Relaxed point defects in Ge2CdLi4Se6Te (Cc)

Each is one defect in a periodic cell, named by the atoms that it adds and removes. Nearby atoms may have rearranged, and its site needn't be the most stable one. Unless it was free, the lattice is the bulk crystal's, which may come from another functional.

Cd in place of one Li atom (Cd5Ge8Li15Se24Te4, charge +1), loosely relaxed in r2SCAN:
56
Lattice="-9.0246 3.6223 -0.044 0.5911 0 -10.8168 -9.0246 -10.8668 -0.044" pbc="T T T"
Ge -8.391 -9.535 -10.856
Ge -8.409 -2.225 -10.812
Se -5.187 -6.18 -10.437
Se -5.203 1.043 -10.435
Ge -13.702 -4.796 -10.204
Ge -4.641 -1.185 -10.146
Se -10.366 -8.572 -9.902
Se -10.326 -1.209 -9.903
Se -15.595 -5.987 -9.254
Cd -9.869 -6.028 -9.231
Se -6.572 -2.356 -9.205
Li -9.887 1.192 -9.157
Se -12.161 -5.022 -8.367
Li -6.066 -4.906 -8.401
Se -3.073 -1.501 -8.396
Li -6.132 2.243 -8.38
Cd -11.282 -2.553 -7.794
Cd -2.309 0.922 -7.692
Se -8.136 1.127 -7.355
Se -8.022 -6.096 -7.326
Li -7.047 -1.071 -6.962
Li -7.078 -8.397 -6.944
Se -13.304 -8.459 -6.676
Se -4.26 -4.801 -6.622
Li -12.628 -6.057 -6.052
Li -3.58 -2.362 -6.042
Te -9.205 -9.773 -5.918
Te -9.187 -2.502 -5.933
Ge -8.729 -4.952 -5.396
Ge -8.723 2.25 -5.417
Se -14.49 -4.668 -5.07
Se -5.469 -1.044 -5.025
Ge -4.945 -6.048 -4.74
Ge -4.959 1.195 -4.719
Se -10.607 -6.047 -4.488
Se -10.622 1.215 -4.469
Se -6.862 -4.872 -3.812
Se -6.877 2.364 -3.794
Li -10.187 -8.446 -3.736
Li -10.197 -1.168 -3.734
Se -12.398 -9.379 -3.022
Li -15.443 -5.911 -3.025
Li -6.39 -2.262 -2.978
Se -12.408 -2.132 -3.024
Cd -11.651 -4.591 -2.481
Cd -2.571 -0.968 -2.379
Se -8.41 -8.368 -1.951
Se -8.408 -1.163 -1.959
Li -7.301 -6.185 -1.591
Li -7.38 1.075 -1.562
Se -13.57 -6.036 -1.251
Se -4.552 -2.411 -1.221
Li -12.964 -8.501 -0.718
Te -9.44 -4.678 -0.676
Li -12.915 -1.218 -0.697
Te -9.497 2.519 -0.541

Cd in place of one Ge atom (Cd5Ge7Li16Se24Te4, charge -2), relaxed in r2SCAN:
56
Lattice="-9.0246 3.6223 -0.044 0.5911 0 -10.8168 -9.0246 -10.8668 -0.044" pbc="T T T"
Ge -8.424 -2.394 -10.854
Cd -8.43 -9.38 -10.846
Se -5.341 0.95 -10.471
Se -5.143 -6.192 -10.373
Ge -4.668 -1.238 -10.142
Ge -13.641 -4.823 -10.045
Se -10.643 -8.365 -9.852
Se -10.283 -1.243 -9.935
Se -6.577 -2.439 -9.203
Li -9.881 1.181 -9.227
Li -9.876 -6.173 -9.137
Se -15.435 -5.981 -9.065
Se -11.915 -4.982 -8.413
Li -6.054 -4.963 -8.364
Se -3.082 -1.509 -8.396
Li -6.073 2.353 -8.397
Cd -2.273 0.99 -7.855
Cd -11.222 -2.551 -7.805
Se -8.065 -6.075 -7.352
Se -8.106 1.176 -7.386
Li -7.047 -1.047 -7.011
Li -7.069 -8.347 -6.926
Se -13.288 -8.492 -6.621
Se -4.215 -4.798 -6.59
Li -12.632 -6 -6.24
Li -3.609 -2.328 -6.052
Te -9.237 -9.779 -5.947
Te -9.136 -2.468 -5.902
Ge -8.711 -4.953 -5.431
Ge -8.723 2.265 -5.429
Se -14.443 -4.676 -5.082
Se -5.504 -1.04 -5.032
Ge -4.912 -6.066 -4.716
Ge -4.964 1.199 -4.671
Se -10.672 -5.948 -4.575
Se -10.642 1.218 -4.515
Li -10.24 -8.353 -3.787
Se -6.82 -4.844 -3.831
Se -6.909 2.35 -3.765
Li -10.207 -1.152 -3.73
Se -12.423 -9.412 -2.962
Li -15.55 -5.724 -2.983
Li -6.327 -2.333 -2.998
Se -12.371 -2.184 -2.988
Cd -11.579 -4.682 -2.364
Cd -2.461 -0.982 -2.28
Se -8.46 -8.114 -2.185
Se -8.388 -1.359 -2.02
Li -7.207 -6.172 -1.6
Li -7.542 0.938 -1.605
Se -13.655 -5.967 -1.238
Se -4.55 -2.459 -1.215
Li -12.909 -1.259 -0.663
Li -13.085 -8.448 -0.644
Te -9.416 -4.875 -0.546
Te -9.443 2.406 -0.523

Cd in place of one Ge atom (Cd5Ge7Li16Se24Te4, charge -1, atomic moments summing to 0.6 μB), loosely relaxed in r2SCAN:
56
Lattice="-9.0246 3.6223 -0.044 0.5911 0 -10.8168 -9.0246 -10.8668 -0.044" pbc="T T T"
Cd -8.322 -9.29 -10.777
Se -5.139 -6.217 -10.365
Se -5.348 0.962 -10.438
Ge -13.609 -4.838 -10.054
Ge -4.679 -1.237 -10.144
Se -10.653 -8.481 -9.864
Se -10.273 -1.266 -9.937
Li -9.838 -6.222 -9.185
Se -6.578 -2.449 -9.207
Li -9.895 1.171 -9.182
Se -15.392 -6 -9.035
Se -11.884 -5.036 -8.435
Li -6.046 -4.977 -8.355
Se -3.095 -1.516 -8.396
Li -6.077 2.326 -8.362
Cd -11.21 -2.589 -7.803
Cd -2.313 0.962 -7.782
Se -8.069 -6.08 -7.368
Se -8.115 1.176 -7.37
Li -7.054 -1.052 -7.013
Li -7.069 -8.332 -6.913
Se -13.287 -8.468 -6.616
Se -4.193 -4.82 -6.608
Li -12.619 -5.985 -6.226
Li -3.609 -2.349 -6.046
Te -9.241 -9.762 -5.939
Te -9.147 -2.475 -5.912
Ge -8.707 -4.956 -5.444
Ge -8.731 2.279 -5.423
Se -14.439 -4.665 -5.083
Se -5.504 -1.029 -5.036
Ge -4.908 -6.053 -4.723
Ge -4.968 1.204 -4.676
Se -10.663 -5.954 -4.574
Se -10.636 1.213 -4.496
Li -10.282 -8.352 -3.808
Se -6.825 -4.844 -3.84
Se -6.906 2.379 -3.774
Li -10.213 -1.173 -3.739
Se -12.432 -9.412 -2.959
Li -15.511 -5.719 -3.01
Li -6.366 -2.299 -3.006
Se -12.381 -2.177 -2.985
Cd -11.593 -4.666 -2.39
Cd -2.531 -0.996 -2.327
Se -8.487 -8.105 -2.179
Se -8.408 -1.259 -1.988
Li -7.151 -6.166 -1.616
Li -7.474 1.019 -1.599
Se -13.651 -5.988 -1.245
Se -4.569 -2.459 -1.221
Li -13.119 -8.464 -0.668
Li -12.911 -1.263 -0.659
Te -9.415 -4.858 -0.587
Te -9.539 2.453 -0.53
Ge -8.996 -2.384 -0.045

Ge in place of one Se atom (Cd4Ge9Li16Se23Te4, charge -2), relaxed in r2SCAN:
56
Lattice="-9.0246 3.6223 -0.044 0.5911 0 -10.8168 -9.0246 -10.8668 -0.044" pbc="T T T"
Ge -8.301 -2.239 -10.764
Se -5.249 -6.225 -10.586
Ge -13.652 -4.818 -10.305
Se -5.091 1.131 -10.333
Se -10.299 -8.511 -9.996
Ge -4.607 -1.116 -9.967
Se -10.221 -1.164 -9.87
Li -9.989 -6.064 -9.36
Se -15.565 -6.001 -9.366
Li -9.787 1.237 -9.058
Se -6.568 -2.292 -9.045
Li -6.289 -4.969 -8.596
Se -12.111 -5.068 -8.51
Se -2.987 -1.42 -8.259
Li -6.109 2.268 -8.255
Cd -11.35 -2.594 -7.868
Cd -11.12 -9.832 -7.733
Se -8.294 -6.03 -7.515
Se -8.11 1.225 -7.246
Li -7.128 -8.216 -7.115
Se -4.428 -4.853 -6.919
Li -7.214 -1.004 -6.85
Se -13.206 -8.498 -6.621
Li -12.663 -6 -6.125
Li -3.725 -2.57 -6.021
Te -9.023 -9.723 -5.933
Te -9.33 -2.505 -5.921
Ge -8.857 -4.989 -5.512
Se -14.549 -4.597 -5.223
Ge -8.878 2.162 -5.147
Se -5.516 -1.063 -5.008
Ge -4.9 -5.982 -4.861
Ge -4.867 1.156 -4.649
Se -10.724 -5.97 -4.44
Se -11.374 0.221 -4.06
Se -6.954 -4.882 -4.004
Li -10.178 -8.41 -3.864
Se -6.639 2.42 -3.712
Li -9.922 -1.621 -3.452
Li -15.275 -5.892 -3.131
Ge -12.68 -1.574 -2.954
Se -3.167 1.171 -2.979
Li -6.299 -2.41 -2.943
Cd -11.504 -4 -2.636
Cd -2.597 -1.357 -2.352
Se -8.35 -8.456 -2.074
Li -7.416 -6.144 -1.75
Se -8.176 -1.096 -1.84
Li -7.197 1.184 -1.522
Se -13.368 -5.869 -1.399
Se -4.633 -2.48 -0.971
Li -12.854 -8.479 -0.862
Te -9.469 -4.642 -0.618
Te -9.445 2.454 -0.565
Li -12.908 -1.201 -0.418
Ge -8.99 -9.544 -0.13

Ge in place of one Se atom (Cd4Ge9Li16Se23Te4, charge -1, atomic moments summing to 0.6 μB), loosely relaxed in r2SCAN:
56
Lattice="-9.0246 3.6223 -0.044 0.5911 0 -10.8168 -9.0246 -10.8668 -0.044" pbc="T T T"
Ge -8.305 -2.231 -10.75
Se -5.206 -6.199 -10.649
Ge -13.658 -4.8 -10.32
Se -5.081 1.084 -10.323
Se -10.294 -8.501 -9.952
Ge -4.613 -1.165 -9.97
Se -10.206 -1.152 -9.841
Se -15.568 -5.983 -9.37
Li -9.986 -6.05 -9.339
Se -6.563 -2.339 -9.052
Li -9.807 1.247 -9.085
Li -6.316 -5.029 -8.612
Se -12.128 -5.062 -8.516
Se -2.991 -1.439 -8.266
Li -6.051 2.303 -8.271
Cd -11.377 -2.596 -7.879
Cd -2.134 1.02 -7.705
Se -8.309 -6.127 -7.458
Se -8.059 1.177 -7.327
Li -7.128 -8.306 -7.058
Se -4.439 -4.832 -6.941
Li -7.201 -1.062 -6.872
Se -13.193 -8.483 -6.603
Li -12.65 -5.976 -6.116
Li -3.726 -2.552 -6.042
Te -9.126 -9.839 -5.888
Te -9.344 -2.523 -5.933
Ge -8.836 -4.991 -5.502
Ge -8.82 2.058 -5.255
Se -14.537 -4.579 -5.189
Se -5.522 -1.076 -5.016
Ge -4.937 -5.938 -4.892
Ge -4.9 1.145 -4.668
Se -10.715 -5.925 -4.407
Se -11.248 0.394 -4.091
Se -6.948 -4.838 -3.97
Li -10.228 -8.398 -3.824
Se -6.727 2.373 -3.741
Li -9.801 -1.528 -3.49
Li -15.321 -5.892 -3.123
Ge -12.544 -1.519 -3.084
Se -3.245 1.218 -2.962
Li -6.306 -2.375 -2.941
Cd -11.543 -4.033 -2.554
Cd -2.631 -1.275 -2.279
Se -8.379 -8.456 -2.064
Li -7.444 -6.154 -1.751
Se -8.149 -1.075 -1.803
Li -7.202 1.202 -1.487
Se -13.394 -5.883 -1.41
Se -4.628 -2.522 -0.999
Li -12.849 -8.471 -0.808
Te -9.474 -4.63 -0.611
Te -9.457 2.464 -0.561
Li -12.825 -1.209 -0.432
Ge -9.005 -9.542 -0.117

Ge in place of one Te atom (Cd4Ge9Li16Se24Te3, charge -2), loosely relaxed in r2SCAN:
56
Lattice="-9.0246 3.6223 -0.044 0.5911 0 -10.8168 -9.0246 -10.8668 -0.044" pbc="T T T"
Se -5.224 -6.171 -10.566
Ge -8.627 -2.324 -10.532
Se -5.04 1.081 -10.408
Ge -13.689 -4.777 -10.263
Ge -4.929 -1.36 -10.076
Se -10.59 -1.184 -9.972
Se -10.324 -8.475 -9.921
Se -15.582 -5.973 -9.323
Li -9.926 -6.099 -9.136
Li -9.977 1.155 -9.133
Se -12.142 -5.047 -8.497
Li -5.988 2.304 -8.476
Li -6.259 -5.055 -8.421
Se -7.422 -2.597 -8.359
Se -3.068 -1.49 -8.341
Cd -11.239 -2.611 -7.754
Cd -2.275 0.896 -7.829
Se -8.138 -6.366 -7.401
Se -8.06 1.307 -7.436
Li -6.953 -8.462 -6.954
Se -4.316 -4.826 -6.707
Li -7.084 -0.774 -6.675
Se -13.236 -8.439 -6.648
Ge -9.039 -2.535 -6.381
Li -12.548 -5.986 -6.138
Li -3.546 -2.389 -6.083
Te -9.175 -9.707 -5.941
Ge -8.7 -4.871 -5.691
Ge -8.686 2.326 -5.449
Se -14.412 -4.67 -5.067
Se -5.411 -1.019 -4.929
Ge -4.916 -6.016 -4.769
Ge -4.886 1.231 -4.68
Se -10.547 -5.947 -4.562
Se -10.525 1.198 -4.496
Se -6.858 -4.895 -3.88
Li -10.16 -8.322 -3.797
Se -6.849 2.359 -3.769
Li -9.849 -1.128 -3.739
Se -12.197 -2.143 -3.198
Li -15.444 -5.905 -3.077
Se -12.29 -9.371 -3.017
Li -6.337 -2.352 -2.857
Cd -11.559 -4.609 -2.481
Cd -2.57 -1.029 -2.375
Se -8.412 -8.404 -1.99
Li -7.47 -6.115 -1.643
Se -8.329 -1.244 -1.64
Li -7.311 1.069 -1.393
Se -13.582 -6.011 -1.339
Se -4.435 -2.446 -1.281
Li -12.965 -1.245 -0.95
Li -12.907 -8.474 -0.722
Te -9.576 -4.758 -0.493
Te -9.492 2.505 -0.532
Ge -9.03 -9.529 -0.047

Ge in place of one Te atom (Cd4Ge9Li16Se24Te3, charge -1, atomic moments summing to 0.6 μB), relaxed in r2SCAN:
56
Lattice="-9.0246 3.6223 -0.044 0.5911 0 -10.8168 -9.0246 -10.8668 -0.044" pbc="T T T"
Ge -8.455 -9.533 -10.858
Se -5.261 -6.202 -10.569
Ge -8.638 -2.344 -10.618
Se -5.135 1.095 -10.385
Ge -13.705 -4.8 -10.265
Se -10.582 -1.194 -10.007
Ge -4.678 -1.195 -10.038
Se -10.344 -8.48 -9.908
Se -15.603 -5.997 -9.319
Li -9.929 -6.094 -9.131
Li -9.944 1.11 -9.141
Se -12.162 -5.076 -8.498
Se -7.306 -2.588 -8.539
Li -6.248 -5.116 -8.431
Li -6.043 2.359 -8.392
Se -3.016 -1.425 -8.301
Cd -11.186 -2.659 -7.79
Cd -2.21 1.001 -7.734
Se -8.141 -6.394 -7.404
Se -8.092 1.287 -7.399
Li -6.901 -8.457 -6.949
Li -6.979 -0.779 -6.769
Se -4.284 -4.875 -6.734
Se -13.25 -8.444 -6.617
Ge -8.932 -2.514 -6.49
Li -12.552 -5.975 -6.126
Li -3.586 -2.45 -6.061
Te -9.128 -9.707 -5.894
Ge -8.664 -4.854 -5.725
Ge -8.707 2.315 -5.412
Se -14.403 -4.668 -5.033
Se -5.412 -1.045 -4.917
Ge -4.909 -6.015 -4.772
Ge -4.899 1.206 -4.659
Se -10.541 -5.874 -4.586
Se -10.571 1.189 -4.485
Se -6.849 -4.892 -3.893
Li -10.198 -8.268 -3.801
Se -6.859 2.339 -3.754
Li -9.892 -1.119 -3.707
Se -12.226 -2.093 -3.171
Li -15.464 -5.902 -3.061
Se -12.311 -9.383 -2.992
Li -6.38 -2.383 -2.879
Cd -11.593 -4.582 -2.499
Cd -2.566 -1.018 -2.363
Se -8.451 -8.421 -1.991
Li -7.484 -6.138 -1.663
Se -8.327 -1.251 -1.699
Li -7.363 1.054 -1.458
Se -13.594 -6.024 -1.343
Se -4.518 -2.418 -1.175
Li -13.013 -1.284 -0.903
Li -12.908 -8.448 -0.706
Te -9.605 -4.784 -0.522
Te -9.512 2.485 -0.512

Ge in place of one Te atom (Cd4Ge9Li16Se24Te3, charge -3, atomic moments summing to 0.6 μB), relaxed in r2SCAN:
56
Lattice="-9.0246 3.6223 -0.044 0.5911 0 -10.8168 -9.0246 -10.8668 -0.044" pbc="T T T"
Ge -8.257 -2.118 -10.596
Se -5.214 -6.182 -10.509
Se -5.173 1.06 -10.461
Ge -13.659 -4.784 -10.227
Ge -5.049 -1.367 -10.073
Se -10.458 -1.201 -9.994
Se -10.306 -8.463 -9.946
Se -15.576 -6.003 -9.312
Li -9.864 -6.037 -9.212
Li -10.02 1.114 -9.148
Se -12.095 -5.052 -8.477
Li -6.014 2.307 -8.479
Se -3.099 -1.442 -8.406
Li -6.302 -5.07 -8.303
Se -7.396 -2.695 -7.98
Cd -11.104 -2.597 -7.81
Cd -2.264 0.922 -7.839
Se -8.097 1.318 -7.436
Se -8.217 -6.395 -7.341
Li -6.956 -8.449 -6.959
Se -13.231 -8.417 -6.661
Se -4.263 -4.901 -6.693
Li -7.057 -0.729 -6.658
Ge -9.045 -2.598 -6.196
Li -3.582 -2.403 -6.176
Li -12.524 -5.975 -6.12
Te -9.18 -9.678 -5.944
Ge -8.745 -4.934 -5.577
Ge -8.726 2.354 -5.459
Se -14.421 -4.705 -5.073
Se -5.356 -0.995 -4.961
Ge -4.902 -6.056 -4.745
Ge -4.874 1.247 -4.689
Se -10.599 -6.009 -4.467
Se -10.601 1.262 -4.544
Li -9.973 -1.144 -4.027
Se -6.847 -4.942 -3.855
Se -6.844 2.396 -3.81
Li -10.155 -8.364 -3.744
Se -12.212 -2.146 -3.167
Li -15.362 -5.93 -3.051
Se -12.311 -9.377 -2.988
Li -6.467 -2.262 -2.965
Cd -11.437 -4.567 -2.372
Cd -2.659 -1.073 -2.338
Se -8.36 -8.471 -1.999
Se -8.481 -1.111 -2.038
Li -7.475 -6.156 -1.597
Li -7.344 1.025 -1.565
Se -13.52 -6 -1.304
Se -4.598 -2.453 -1.297
Li -12.921 -1.221 -0.869
Li -12.957 -8.494 -0.686
Te -9.505 2.463 -0.553
Te -9.421 -4.649 -0.478
Ge -9.023 -9.57 -0.056

Ge in place of one Li atom (Cd4Ge9Li15Se24Te4, charge +3), relaxed in r2SCAN:
56
Lattice="-9.0246 3.6223 -0.044 0.5911 0 -10.8168 -9.0246 -10.8668 -0.044" pbc="T T T"
Ge -8.391 -2.227 -10.698
Se -5.294 1.014 -10.496
Se -5.033 -6.216 -10.418
Ge -13.628 -4.841 -10.296
Ge -4.655 -1.181 -10.158
Se -10.299 -1.149 -9.907
Se -10.247 -8.355 -9.788
Se -15.48 -6.005 -9.267
Ge -9.867 -6.046 -9.244
Se -6.545 -2.394 -9.16
Li -9.893 1.278 -9.082
Li -6.046 -4.907 -8.494
Se -11.915 -5.091 -8.432
Se -3.111 -1.457 -8.382
Li -6.236 2.102 -8.39
Cd -11.222 -2.435 -7.776
Se -8.182 -6.018 -7.5
Cd -2.466 0.898 -7.449
Se -8.215 1.008 -7.266
Li -7.148 -8.384 -7.071
Li -6.905 -1.077 -6.919
Se -13.448 -8.42 -6.659
Se -4.289 -4.812 -6.678
Te -9.189 -9.809 -5.957
Li -12.581 -6.116 -6.034
Li -3.565 -2.374 -6.015
Te -9.137 -2.413 -5.92
Ge -8.833 -4.863 -5.41
Ge -8.744 2.221 -5.371
Se -14.502 -4.692 -5.244
Se -5.415 -1.016 -4.941
Ge -4.945 -6.097 -4.82
Ge -5.014 1.242 -4.656
Se -10.587 -6.088 -4.475
Se -10.651 1.256 -4.377
Se -6.88 -4.906 -3.932
Li -10.113 -8.504 -3.748
Li -10.254 -1.138 -3.708
Se -6.949 2.346 -3.713
Li -15.436 -5.941 -3.146
Se -12.445 -2.185 -3.072
Se -12.402 -9.236 -3.029
Li -6.3 -2.329 -2.964
Cd -11.707 -4.632 -2.547
Cd -2.669 -0.839 -2.409
Se -8.314 -8.271 -1.987
Se -8.432 -1.456 -1.972
Li -7.158 -6.136 -1.594
Li -7.616 0.953 -1.555
Se -13.533 -6.112 -1.3
Se -4.502 -2.414 -1.194
Li -12.985 -8.548 -0.66
Li -12.832 -1.205 -0.744
Te -9.506 -4.773 -0.517
Te -9.641 2.722 -0.451
Ge -8.825 -9.409 -0.067

Ge in place of one Li atom (Cd4Ge9Li15Se24Te4, charge +1), loosely relaxed in r2SCAN:
56
Lattice="-9.0246 3.6223 -0.044 0.5911 0 -10.8168 -9.0246 -10.8668 -0.044" pbc="T T T"
Ge -8.464 -9.63 -10.703
Se -5.202 1.031 -10.435
Se -5.215 -6.261 -10.283
Ge -13.682 -4.924 -10.134
Ge -4.621 -1.19 -10.135
Se -10.318 -1.309 -9.987
Se -10.36 -8.536 -9.865
Se -15.604 -6.053 -9.18
Se -6.563 -2.373 -9.225
Li -9.908 1.103 -9.165
Li -9.935 -6.175 -9.129
Se -12.089 -5.123 -8.414
Se -3.053 -1.493 -8.39
Li -6.092 2.22 -8.355
Li -6.154 -4.875 -8.291
Cd -11.298 -2.65 -7.881
Cd -2.287 0.947 -7.704
Se -8.13 -6.101 -7.438
Se -8.131 1.147 -7.374
Li -7.083 -1.074 -6.966
Li -7.096 -8.315 -6.937
Se -13.266 -8.418 -6.663
Se -4.193 -4.816 -6.698
Li -3.575 -2.378 -6.05
Li -12.629 -5.984 -6.047
Te -9.267 -2.455 -6.002
Te -9.195 -9.762 -5.9
Ge -8.729 -4.895 -5.56
Ge -8.715 2.257 -5.425
Se -14.534 -4.599 -5.05
Se -5.453 -1.013 -5.056
Ge -4.95 -5.98 -4.788
Ge -4.928 1.218 -4.727
Se -10.548 -6.015 -4.503
Se -10.61 1.209 -4.473
Se -6.797 -4.548 -4.135
Li -10.225 -1.188 -3.751
Se -6.863 2.366 -3.797
Li -10.158 -8.399 -3.726
Se -12.373 -9.372 -3.014
Li -15.406 -5.938 -3.036
Se -12.448 -2.124 -3.013
Li -6.327 -2.138 -2.983
Cd -11.61 -4.585 -2.524
Cd -2.567 -0.97 -2.392
Se -8.401 -1.186 -2.002
Se -8.384 -8.444 -1.821
Ge -7.286 -6.149 -1.605
Li -7.354 1.053 -1.576
Se -13.558 -6.039 -1.26
Se -4.545 -2.423 -1.215
Li -12.934 -8.523 -0.696
Li -12.962 -1.239 -0.691
Te -9.527 -4.798 -0.515
Te -9.498 2.446 -0.544
Ge -8.953 -2.292 -0.054

Ge in place of one Li atom (Cd4Ge9Li15Se24Te4, charge +2, atomic moments summing to 0.7 μB), loosely relaxed in r2SCAN:
56
Lattice="-9.0246 3.6223 -0.044 0.5911 0 -10.8168 -9.0246 -10.8668 -0.044" pbc="T T T"
Ge -8.358 -2.236 -10.823
Ge -8.442 -9.55 -10.717
Se -5.238 -6.218 -10.46
Se -5.202 1.028 -10.425
Ge -13.684 -4.898 -10.186
Ge -4.604 -1.189 -10.148
Se -10.354 -8.507 -9.877
Se -10.309 -1.25 -9.935
Se -15.598 -5.984 -9.195
Se -6.542 -2.39 -9.223
Li -9.851 1.191 -9.249
Li -9.968 -6.199 -9.002
Se -12.098 -4.988 -8.454
Se -3.027 -1.521 -8.417
Li -6.124 2.213 -8.359
Li -6.159 -4.879 -8.332
Cd -11.247 -2.546 -7.771
Cd -2.279 0.918 -7.714
Se -8.105 -6.099 -7.377
Se -8.151 1.111 -7.382
Li -7.022 -1.062 -6.984
Li -7.083 -8.319 -6.915
Se -13.273 -8.453 -6.704
Se -4.272 -4.81 -6.628
Li -12.617 -6.026 -6.141
Li -3.549 -2.362 -6.061
Te -9.176 -9.781 -5.924
Te -9.163 -2.474 -5.918
Ge -8.759 -4.947 -5.488
Ge -8.719 2.238 -5.439
Se -14.478 -4.681 -5.062
Se -5.431 -1.034 -5.057
Ge -4.931 1.207 -4.751
Ge -4.921 -6.07 -4.745
Se -10.604 -6.047 -4.509
Se -10.615 1.209 -4.475
Se -6.866 -4.822 -3.865
Li -10.188 -8.425 -3.785
Se -6.865 2.341 -3.82
Li -10.207 -1.164 -3.735
Li -15.393 -5.987 -3.068
Se -12.391 -9.34 -3.033
Se -12.403 -2.154 -3.017
Li -6.324 -2.188 -2.992
Cd -11.691 -4.637 -2.554
Cd -2.579 -0.932 -2.435
Se -8.393 -1.206 -1.984
Se -8.357 -8.355 -1.886
Li -7.3 1.025 -1.596
Ge -7.523 -6.075 -1.489
Se -13.581 -6.089 -1.262
Se -4.521 -2.394 -1.238
Li -12.933 -8.564 -0.688
Li -12.897 -1.175 -0.729
Te -9.428 2.549 -0.65
Te -9.664 -4.755 -0.428

Ge in place of one Cd atom (Cd3Ge9Li16Se24Te4, charge +2), loosely relaxed in r2SCAN:
56
Lattice="-9.0246 3.6223 -0.044 0.5911 0 -10.8168 -9.0246 -10.8668 -0.044" pbc="T T T"
Ge -8.454 -9.434 -10.822
Ge -8.438 -2.389 -10.741
Se -5.181 -6.108 -10.519
Se -5.233 1.042 -10.419
Ge -13.717 -4.705 -10.238
Ge -4.671 -1.178 -10.126
Se -10.386 -8.447 -9.876
Se -10.466 -1.389 -9.694
Se -15.569 -5.919 -9.262
Li -9.88 -6.08 -9.227
Se -6.587 -2.39 -9.169
Li -9.942 1.218 -9.154
Li -6.104 -4.952 -8.483
Se -12.004 -4.85 -8.409
Se -3.122 -1.51 -8.371
Li -6.204 2.286 -8.397
Ge -11.265 -2.663 -7.808
Cd -2.301 0.95 -7.779
Se -8.068 -6.168 -7.492
Se -8.2 1.139 -7.367
Li -7.128 -8.415 -6.955
Li -7.05 -0.995 -7.022
Se -4.062 -5.017 -6.796
Se -13.348 -8.497 -6.718
Li -12.584 -6.111 -6.11
Te -9.298 -2.6 -6.113
Li -3.61 -2.306 -6.004
Te -9.26 -9.777 -5.93
Ge -8.72 -5.123 -5.557
Ge -8.777 2.262 -5.423
Se -14.5 -4.778 -5.102
Se -5.588 -1.06 -4.998
Ge -4.899 -6.197 -4.791
Ge -5.013 1.195 -4.738
Se -10.583 -6.091 -4.515
Se -10.657 1.205 -4.444
Se -6.779 -4.803 -4.078
Li -10.229 -1.194 -3.818
Se -6.925 2.355 -3.808
Li -10.207 -8.496 -3.72
Se -12.395 -2.207 -3.085
Se -12.461 -9.369 -3.037
Li -15.489 -5.927 -2.972
Li -6.54 -1.958 -2.813
Cd -11.554 -4.646 -2.436
Cd -2.585 -0.933 -2.357
Se -8.439 -8.298 -1.937
Se -8.724 -1.013 -1.765
Li -7.23 -6.107 -1.747
Li -7.411 1.142 -1.526
Se -13.552 -6.005 -1.215
Se -4.61 -2.383 -1.23
Li -12.913 -1.184 -0.761
Li -12.96 -8.519 -0.685
Te -9.418 -4.802 -0.608
Te -9.505 2.59 -0.521

Ge in place of one Cd atom (Cd3Ge9Li16Se24Te4, charge +1, atomic moments summing to 0.7 μB), loosely relaxed in r2SCAN:
56
Lattice="-9.0246 3.6223 -0.044 0.5911 0 -10.8168 -9.0246 -10.8668 -0.044" pbc="T T T"
Ge -8.435 -9.489 -10.83
Se -5.161 -6.162 -10.427
Se -5.209 1.047 -10.446
Ge -13.695 -4.78 -10.187
Ge -4.651 -1.178 -10.147
Se -10.343 -8.453 -9.889
Se -10.316 -1.259 -9.874
Li -9.865 -6.067 -9.186
Se -15.588 -5.972 -9.244
Se -6.578 -2.369 -9.229
Li -9.917 1.217 -9.166
Se -12.041 -4.98 -8.411
Li -6.133 -4.949 -8.413
Se -3.088 -1.478 -8.392
Li -6.161 2.266 -8.4
Ge -11.358 -2.597 -7.896
Cd -2.293 0.98 -7.781
Se -8.102 -6.137 -7.399
Se -8.168 1.145 -7.379
Li -7.117 -8.378 -6.953
Li -7.123 -1.065 -7.016
Se -13.325 -8.459 -6.703
Se -4.236 -4.887 -6.651
Li -12.639 -6.032 -6.097
Te -9.348 -2.574 -6.092
Li -3.61 -2.351 -6.055
Te -9.244 -9.77 -5.926
Ge -8.776 -5.044 -5.484
Ge -8.759 2.26 -5.436
Se -14.534 -4.695 -5.069
Se -5.548 -1.055 -5.065
Ge -4.996 1.189 -4.753
Ge -4.976 -6.094 -4.716
Se -10.644 -6.076 -4.495
Se -10.654 1.21 -4.484
Se -6.903 -4.837 -3.889
Li -10.242 -1.189 -3.811
Se -6.907 2.357 -3.819
Li -10.211 -8.469 -3.72
Se -12.448 -9.396 -3.041
Li -15.477 -5.918 -3.001
Se -12.422 -2.168 -3.027
Li -6.422 -2.209 -2.965
Cd -11.596 -4.621 -2.428
Cd -2.575 -0.962 -2.38
Se -8.48 -1.117 -1.976
Se -8.424 -8.345 -1.939
Li -7.317 -6.137 -1.583
Li -7.385 1.099 -1.566
Se -13.582 -6.028 -1.235
Se -4.568 -2.404 -1.23
Li -12.931 -8.499 -0.695
Li -12.911 -1.207 -0.709
Te -9.472 -4.75 -0.571
Te -9.498 2.541 -0.543
Ge -8.98 -2.309 -0.051
